Relaxed structures from a DFT study of the aqueous cleavage of the Si-Si bond of Si(SiH3)(OH)2-SiH3 (a cluster model of silicon) by HF with acetic acid; 3 further explicit waters, its parts already together

They can include metastable forms and fragments. Learned potentials proposed many of the starting structures.

The reactants' complex (2 C, 1 F, 19 H, 7 O and 3 Si atoms, singlet), relaxed in B3LYP-D4 in a continuum of water:
32
pbc="F F F"
O 0.38 0.845 -0.932
Si -1.264 0.651 -1.182
O -2.14 1.732 -0.29
Si -1.629 1.202 -3.435
Si -1.85 -1.566 -0.618
F -2.028 1.414 2.37
C 1.544 -2.395 2.604
C 1.604 -1.67 1.296
O 1.906 -2.419 0.264
O 1.363 -0.461 1.187
O 1.05 3.199 0.533
O 2.036 -1.173 -2.032
O 0.327 1.604 2.602
H 0.78 0.367 -0.157
H -2.173 1.621 0.69
H -1.196 2.599 -3.71
H -0.851 0.284 -4.309
H -3.069 1.073 -3.779
H -1.521 -1.863 0.802
H -1.119 -2.531 -1.481
H -3.31 -1.775 -0.815
H -0.968 1.492 2.498
H 1.537 -1.683 3.438
H 0.611 -2.982 2.622
H 2.383 -3.099 2.695
H 1.929 -1.902 -0.614
H 0.825 2.528 -0.146
H 0.442 3.937 0.368
H 1.474 -0.377 -1.925
H 1.607 -1.694 -2.729
H 0.72 0.762 2.265
H 0.6 2.278 1.921

The products' complex (2 C, 1 F, 19 H, 7 O and 3 Si atoms, singlet), relaxed in B3LYP-D4 in a continuum of water:
32
pbc="F F F"
O -1.427 1.619 0.243
Si -2.418 0.311 0.223
O -2.016 -0.816 1.313
Si -2.66 -0.647 -1.899
Si 0.564 -2.758 0.246
F -3.854 0.963 0.63
C 3.092 0.095 -0.878
C 1.82 0.883 -0.902
O 1.42 1.241 -2.098
O 1.201 1.19 0.125
O -0.665 2.813 -2.172
O 1.798 0.482 2.709
O -0.686 -0.281 3.515
H -0.443 1.473 0.223
H 0.901 -2.215 1.581
H -3.557 0.199 -2.729
H -1.337 -0.731 -2.564
H -3.241 -2.01 -1.797
H -0.645 -3.611 0.333
H 1.7 -3.58 -0.243
H 0.33 -1.651 -0.709
H 1.672 0.699 1.755
H 3.248 -0.355 0.109
H 3.074 -0.678 -1.66
H 3.928 0.777 -1.105
H 0.589 1.831 -2.088
H -1.174 2.557 -1.374
H -1.24 2.598 -2.924
H 0.228 0.011 3.256
H 2.385 -0.289 2.714
H -1.063 0.465 4.006
H -1.523 -0.587 2.161

An intermediate (2 C, 1 F, 19 H, 7 O and 3 Si atoms, singlet), relaxed in B3LYP-D4 in a continuum of water:
32
pbc="F F F"
O -1.114 -0.05 0.793
Si 0.198 -0.838 1.557
O 1.035 0.72 1.935
Si 1.968 -1.563 0.181
Si -0.081 -1.497 3.8
F -0.61 -2.431 1.142
C 1.162 3.546 -1.866
C 0.756 2.632 -0.749
O -0.383 2.155 -0.653
O 1.699 2.38 0.123
O -1.813 1.007 -2.722
O -1.444 -3.24 -1.264
O -2.506 -0.894 -1.121
H -0.872 0.844 0.451
H 0.624 1.245 2.64
H 3.073 -0.581 -0.005
H 1.461 -1.911 -1.178
H 2.584 -2.806 0.73
H 0.831 -2.633 4.12
H -1.468 -1.972 4.071
H 0.215 -0.419 4.789
H -1.202 0.755 -3.433
H 0.342 3.67 -2.583
H 2.052 3.138 -2.37
H 1.442 4.524 -1.446
H -1.963 -0.589 -0.278
H 1.397 1.712 0.86
H -1.271 1.53 -2.085
H -0.692 -3.32 -1.872
H -1.044 -3.079 -0.376
H -2.249 -0.221 -1.846
H -2.127 -1.813 -1.348

An intermediate (2 C, 1 F, 19 H, 7 O and 3 Si atoms, singlet), relaxed in B3LYP-D4 in a continuum of water:
32
pbc="F F F"
O -1.27 0.429 -2.403
Si 0.232 1.086 -1.994
O 0.437 -0.709 -0.984
Si 0.393 2.198 0.078
Si 2.103 0.492 -3.295
F -0.022 2.52 -2.914
C -1.85 -0.046 3.345
C -1.795 -0.571 1.944
O -2.923 -0.498 1.282
O -0.76 -1.016 1.434
O 1.736 -1.091 2.588
O 2.822 -1.171 0.089
O -2.827 -1.362 -1.14
H -2.408 -2.234 -1.198
H -0.162 -0.865 -0.212
H -0.893 2.082 0.82
H 1.461 1.625 0.938
H 0.679 3.648 -0.099
H 3.179 1.504 -3.106
H 1.714 0.519 -4.733
H 2.679 -0.846 -2.999
H -2.227 -0.747 -1.637
H -0.989 -0.4 3.924
H -2.794 -0.328 3.831
H -1.815 1.056 3.292
H 2.543 -1.145 1.041
H -2.837 -0.859 0.324
H 0.8 -1.08 2.279
H 1.36 -0.883 -0.627
H 3.422 -0.417 -0.021
H -1.812 1.019 -2.95
H 1.825 -1.909 3.101
